Relaxed structures from a DFT study of the step SiH4(g) → SiH3* + H* (at the two atoms of one dimer (bare Si and bare Si)) on clean Si0.75Ge0.25(001)-2×1

They can include metastable forms, forms that only their symmetry keeps from distorting, and reference structures, such as a clean host or a free molecule. Many lattices were held, and may come from another functional. Learned potentials proposed many of the starting structures, and made any amorphous part.

A slab (27 Ge, 36 H and 86 Si atoms), relaxed in r2SCAN+rVV10 with the first 64 atoms held:
149
Lattice="15.5313 0 0 0 15.5313 0 0 0 22" pbc="T T F"
H 1.941 0.808 4.782
H 5.824 0.808 4.782
H 9.707 0.808 4.782
H 13.59 0.77 4.75
H 1.941 3.074 4.782
H 5.824 3.074 4.782
H 9.707 3.074 4.782
H 13.59 3.112 4.75
H 1.941 4.691 4.782
H 5.824 4.691 4.782
H 9.707 4.653 4.75
H 13.59 4.653 4.75
H 1.941 6.957 4.782
H 5.824 6.957 4.782
H 9.707 6.995 4.75
H 13.59 6.995 4.75
H 1.941 8.536 4.75
H 5.824 8.574 4.782
H 9.707 8.574 4.782
H 13.59 8.574 4.782
H 5.824 10.84 4.782
H 9.707 10.84 4.782
H 13.59 10.84 4.782
H 1.941 10.878 4.75
H 1.941 12.457 4.782
H 5.824 12.457 4.782
H 9.707 12.457 4.782
H 13.59 12.457 4.782
H 1.941 14.723 4.782
H 5.824 14.723 4.782
H 9.707 14.723 4.782
H 13.59 14.723 4.782
Si 1.941 1.941 5.75
Si 5.824 1.941 5.75
Si 9.707 1.941 5.75
Ge 13.59 1.941 5.75
Si 1.941 5.824 5.75
Si 5.824 5.824 5.75
Ge 9.707 5.824 5.75
Ge 13.59 5.824 5.75
Ge 1.941 9.707 5.75
Si 5.824 9.707 5.75
Si 9.707 9.707 5.75
Si 13.59 9.707 5.75
Si 1.941 13.59 5.75
Si 5.824 13.59 5.75
Si 9.707 13.59 5.75
Si 13.59 13.59 5.75
Si 0 1.941 7.123
Ge 3.883 1.941 7.123
Si 7.766 1.941 7.123
Si 11.649 1.941 7.123
Ge 0 5.824 7.123
Si 3.883 5.824 7.123
Si 7.766 5.824 7.123
Si 11.649 5.824 7.123
Si 0 9.707 7.123
Si 3.883 9.707 7.123
Si 7.766 9.707 7.123
Si 11.649 9.707 7.123
Ge 0 13.59 7.123
Ge 3.883 13.59 7.123
Si 7.766 13.59 7.123
Si 11.649 13.59 7.123
Si 7.755 0.002 8.486
Ge 11.704 0 8.521
Si 15.516 0.029 8.503
Si 3.882 3.91 8.497
Si 7.68 3.887 8.46
Si 11.679 3.88 8.459
Si 15.482 3.851 8.497
Si 0.029 7.796 8.487
Si 3.932 7.769 8.472
Ge 7.736 7.762 8.517
Ge 11.691 7.766 8.502
Si 3.881 11.623 8.489
Si 7.738 11.646 8.464
Si 11.646 11.648 8.461
Si 15.509 11.622 8.486
Ge 3.949 15.528 8.567
Si 9.689 11.634 9.747
Si 1.93 0.01 9.795
Si 1.907 3.878 9.765
Ge 9.672 3.874 9.76
Si 1.986 7.775 9.759
Si 9.728 7.759 9.819
Si 1.922 11.648 9.767
Si 9.699 15.528 9.796
Si 13.563 3.84 9.913
Si 5.786 3.896 9.911
Si 5.8 7.766 9.946
Ge 13.571 11.657 9.94
Si 13.647 0.011 9.975
Ge 13.664 7.794 9.975
Ge 5.809 11.666 9.95
Si 5.902 15.511 9.982
Si 1.929 1.946 11.099
Si 9.69 1.919 11.137
Si 1.927 5.826 11.075
Si 9.687 5.827 11.119
Si 1.941 9.711 11.095
Si 9.69 9.712 11.088
Si 1.942 13.596 11.091
Si 9.685 13.568 11.07
Si 13.542 1.943 11.35
Ge 5.787 1.959 11.367
Ge 5.801 5.823 11.384
Ge 13.619 5.772 11.383
Ge 5.843 9.681 11.425
Si 13.612 9.734 11.413
Si 5.844 13.612 11.402
Si 13.638 13.617 11.363
Si 3.723 1.854 12.644
Si 11.53 1.852 12.631
Si 11.534 5.845 12.606
Si 3.721 5.924 12.631
Si 3.744 9.561 12.646
Si 11.545 9.664 12.585
Si 0.122 9.829 12.641
Si 0.118 13.475 12.625
Si 7.895 13.483 12.626
Si 3.779 13.729 12.605
Ge 11.568 13.703 12.635
Ge 0.052 2.044 12.662
Ge 7.843 2.064 12.742
Si 0.151 5.712 12.653
Ge 7.901 5.793 12.713
Si 7.946 9.776 12.658
Si 2.854 3.891 13.369
Si 10.634 3.857 13.426
Si 0.985 7.776 13.368
Ge 2.903 11.655 13.429
Si 10.611 11.653 13.387
Si 0.98 15.503 13.394
Si 8.775 15.518 13.378
Si 10.902 7.766 13.838
Si 8.5 7.824 13.856
Si 10.998 0.036 14.092
Si 0.65 3.912 14.133
Si 3.2 7.746 14.073
Si 8.396 11.649 14.06
Si 0.594 11.657 14.105
Ge 3.278 0.003 14.219
Ge 8.382 3.921 14.356
H 8.027 7.843 15.271
H 13.421 7.758 15.719
Si 11.947 7.767 15.924
H 11.563 6.553 16.688
H 11.574 8.979 16.695

A slab (27 Ge, 36 H and 86 Si atoms), relaxed in rev-vdW-DF2 with the first 64 atoms held:
149
Lattice="15.5313 0 0 0 15.5313 0 0 0 22" pbc="T T F"
H 1.941 0.808 4.782
H 5.824 0.808 4.782
H 9.707 0.808 4.782
H 13.59 0.77 4.75
H 1.941 3.074 4.782
H 5.824 3.074 4.782
H 9.707 3.074 4.782
H 13.59 3.112 4.75
H 1.941 4.691 4.782
H 5.824 4.691 4.782
H 9.707 4.653 4.75
H 13.59 4.653 4.75
H 1.941 6.957 4.782
H 5.824 6.957 4.782
H 9.707 6.995 4.75
H 13.59 6.995 4.75
H 1.941 8.536 4.75
H 5.824 8.574 4.782
H 9.707 8.574 4.782
H 13.59 8.574 4.782
H 5.824 10.84 4.782
H 9.707 10.84 4.782
H 13.59 10.84 4.782
H 1.941 10.878 4.75
H 1.941 12.457 4.782
H 5.824 12.457 4.782
H 9.707 12.457 4.782
H 13.59 12.457 4.782
H 1.941 14.723 4.782
H 5.824 14.723 4.782
H 9.707 14.723 4.782
H 13.59 14.723 4.782
Si 1.941 1.941 5.75
Si 5.824 1.941 5.75
Si 9.707 1.941 5.75
Ge 13.59 1.941 5.75
Si 1.941 5.824 5.75
Si 5.824 5.824 5.75
Ge 9.707 5.824 5.75
Ge 13.59 5.824 5.75
Ge 1.941 9.707 5.75
Si 5.824 9.707 5.75
Si 9.707 9.707 5.75
Si 13.59 9.707 5.75
Si 1.941 13.59 5.75
Si 5.824 13.59 5.75
Si 9.707 13.59 5.75
Si 13.59 13.59 5.75
Si 0 1.941 7.123
Ge 3.883 1.941 7.123
Si 7.766 1.941 7.123
Si 11.649 1.941 7.123
Ge 0 5.824 7.123
Si 3.883 5.824 7.123
Si 7.766 5.824 7.123
Si 11.649 5.824 7.123
Si 0 9.707 7.123
Si 3.883 9.707 7.123
Si 7.766 9.707 7.123
Si 11.649 9.707 7.123
Ge 0 13.59 7.123
Ge 3.883 13.59 7.123
Si 7.766 13.59 7.123
Si 11.649 13.59 7.123
Si 7.757 0.001 8.499
Si 15.515 0.036 8.521
Si 15.485 3.844 8.52
Si 3.876 3.916 8.514
Si 7.675 3.887 8.471
Si 11.681 3.88 8.469
Si 0.041 7.803 8.505
Si 3.93 7.77 8.487
Ge 7.737 7.761 8.542
Ge 11.691 7.766 8.53
Si 3.878 11.617 8.506
Si 7.744 11.646 8.476
Si 11.642 11.647 8.469
Si 15.517 11.616 8.506
Ge 11.702 0.001 8.55
Ge 3.948 15.528 8.607
Si 1.915 0.011 9.842
Si 1.909 3.877 9.806
Ge 9.672 3.868 9.798
Si 1.99 7.778 9.8
Si 1.928 11.647 9.806
Si 9.694 11.631 9.776
Si 9.686 15.52 9.843
Si 13.559 3.834 9.933
Si 5.782 3.9 9.928
Si 9.727 7.757 9.874
Si 13.656 0.016 10.01
Si 5.792 7.767 9.975
Ge 13.68 7.803 10.016
Ge 5.812 11.671 9.98
Ge 13.568 11.658 9.967
Si 5.919 15.506 10.018
Si 1.924 5.826 11.127
Si 9.694 9.718 11.142
Si 1.942 13.595 11.144
Si 9.682 13.556 11.121
Si 1.922 1.946 11.157
Si 9.679 1.91 11.2
Si 9.689 5.823 11.184
Si 1.944 9.714 11.155
Si 13.529 1.948 11.387
Ge 5.78 1.965 11.407
Ge 5.8 5.822 11.432
Ge 13.628 5.762 11.43
Si 13.652 13.622 11.401
Ge 5.849 9.679 11.48
Si 13.618 9.744 11.471
Si 5.852 13.616 11.453
Si 11.552 9.67 12.649
Si 3.716 1.848 12.71
Si 11.528 1.848 12.689
Ge 0.032 2.069 12.739
Si 0.158 5.704 12.727
Si 11.541 5.844 12.675
Si 3.715 5.933 12.699
Si 3.746 9.542 12.721
Si 0.122 9.848 12.713
Si 7.958 9.795 12.732
Si 0.118 13.466 12.688
Si 7.898 13.468 12.692
Si 3.786 13.745 12.66
Ge 11.581 13.72 12.702
Ge 7.829 2.081 12.838
Ge 7.902 5.783 12.806
Si 2.841 3.894 13.439
Si 0.988 7.783 13.438
Si 8.787 15.512 13.445
Si 10.636 3.857 13.519
Ge 2.898 11.656 13.509
Si 10.602 11.659 13.467
Si 0.978 15.507 13.468
Si 8.51 7.841 13.939
Si 10.918 7.771 13.915
Si 11.024 0.049 14.213
Si 3.215 7.74 14.194
Si 0.556 11.666 14.229
Si 8.369 11.653 14.192
Ge 3.304 0.002 14.348
Si 0.632 3.929 14.27
Ge 8.372 3.925 14.526
H 8.037 7.871 15.369
H 13.487 7.758 15.761
Si 12.005 7.774 15.993
H 11.627 6.554 16.773
H 11.649 8.998 16.776

A slab (27 Ge, 36 H and 86 Si atoms), relaxed in PBEsol with the first 64 atoms held:
149
Lattice="15.5313 0 0 0 15.5313 0 0 0 22" pbc="T T F"
H 1.941 0.808 4.782
H 5.824 0.808 4.782
H 9.707 0.808 4.782
H 13.59 0.77 4.75
H 1.941 3.074 4.782
H 5.824 3.074 4.782
H 9.707 3.074 4.782
H 13.59 3.112 4.75
H 1.941 4.691 4.782
H 5.824 4.691 4.782
H 9.707 4.653 4.75
H 13.59 4.653 4.75
H 1.941 6.957 4.782
H 5.824 6.957 4.782
H 9.707 6.995 4.75
H 13.59 6.995 4.75
H 1.941 8.536 4.75
H 5.824 8.574 4.782
H 9.707 8.574 4.782
H 13.59 8.574 4.782
H 5.824 10.84 4.782
H 9.707 10.84 4.782
H 13.59 10.84 4.782
H 1.941 10.878 4.75
H 1.941 12.457 4.782
H 5.824 12.457 4.782
H 9.707 12.457 4.782
H 13.59 12.457 4.782
H 1.941 14.723 4.782
H 5.824 14.723 4.782
H 9.707 14.723 4.782
H 13.59 14.723 4.782
Si 1.941 1.941 5.75
Si 5.824 1.941 5.75
Si 9.707 1.941 5.75
Ge 13.59 1.941 5.75
Si 1.941 5.824 5.75
Si 5.824 5.824 5.75
Ge 9.707 5.824 5.75
Ge 13.59 5.824 5.75
Ge 1.941 9.707 5.75
Si 5.824 9.707 5.75
Si 9.707 9.707 5.75
Si 13.59 9.707 5.75
Si 1.941 13.59 5.75
Si 5.824 13.59 5.75
Si 9.707 13.59 5.75
Si 13.59 13.59 5.75
Si 0 1.941 7.123
Ge 3.883 1.941 7.123
Si 7.766 1.941 7.123
Si 11.649 1.941 7.123
Ge 0 5.824 7.123
Si 3.883 5.824 7.123
Si 7.766 5.824 7.123
Si 11.649 5.824 7.123
Si 0 9.707 7.123
Si 3.883 9.707 7.123
Si 7.766 9.707 7.123
Si 11.649 9.707 7.123
Ge 0 13.59 7.123
Ge 3.883 13.59 7.123
Si 7.766 13.59 7.123
Si 11.649 13.59 7.123
Si 7.758 0.001 8.484
Ge 11.708 0 8.529
Si 15.516 0.032 8.504
Si 15.48 3.849 8.501
Si 3.879 3.913 8.498
Si 7.673 3.887 8.459
Si 11.679 3.88 8.458
Si 0.035 7.799 8.49
Si 3.936 7.769 8.472
Ge 7.737 7.762 8.523
Ge 11.696 7.766 8.511
Si 3.88 11.62 8.491
Si 7.737 11.645 8.465
Si 11.644 11.647 8.459
Si 15.509 11.62 8.489
Ge 3.953 15.528 8.579
Si 9.689 11.631 9.75
Si 1.925 0.013 9.805
Si 1.907 3.878 9.772
Ge 9.67 3.87 9.766
Si 1.99 7.778 9.766
Si 9.729 7.757 9.833
Si 1.924 11.649 9.772
Si 9.695 15.525 9.806
Si 13.559 3.837 9.912
Si 5.782 3.899 9.91
Ge 13.568 11.657 9.942
Si 13.656 0.014 9.981
Si 5.798 7.767 9.95
Ge 13.675 7.797 9.987
Ge 5.808 11.668 9.955
Si 5.915 15.51 9.987
Si 1.925 1.948 11.112
Si 1.925 5.827 11.083
Si 9.69 5.823 11.136
Si 1.942 9.714 11.107
Si 9.695 9.714 11.102
Si 1.94 13.597 11.099
Si 9.682 13.562 11.078
Si 9.685 1.914 11.152
Si 13.537 1.945 11.351
Ge 5.784 1.962 11.367
Ge 5.801 5.823 11.391
Ge 13.625 5.765 11.39
Ge 5.846 9.68 11.434
Si 13.618 9.739 11.423
Si 5.846 13.615 11.406
Si 13.647 13.619 11.362
Si 11.531 1.836 12.636
Si 11.539 5.844 12.619
Si 3.719 5.941 12.637
Si 11.553 9.661 12.595
Si 0.119 13.458 12.632
Si 7.893 13.467 12.629
Ge 11.575 13.724 12.639
Si 3.781 13.753 12.606
Si 3.721 1.84 12.651
Ge 0.043 2.061 12.675
Si 0.156 5.692 12.666
Ge 7.902 5.781 12.734
Si 3.744 9.54 12.655
Si 0.124 9.847 12.652
Si 7.951 9.794 12.672
Ge 7.835 2.079 12.763
Si 2.835 3.892 13.332
Si 1.003 7.775 13.33
Si 10.589 11.661 13.345
Si 8.795 15.517 13.336
Si 10.608 3.849 13.4
Ge 2.895 11.658 13.404
Si 1.004 15.503 13.355
Si 10.9 7.766 13.849
Si 8.505 7.832 13.858
Si 11.001 0.04 14.128
Si 3.2 7.743 14.11
Si 0.593 11.66 14.142
Si 8.39 11.655 14.099
Si 0.652 3.912 14.176
Ge 3.282 0.005 14.257
Ge 8.381 3.921 14.404
H 8.04 7.855 15.293
H 13.419 7.759 15.76
Si 11.929 7.771 15.948
H 11.531 6.549 16.72
H 11.547 8.997 16.722
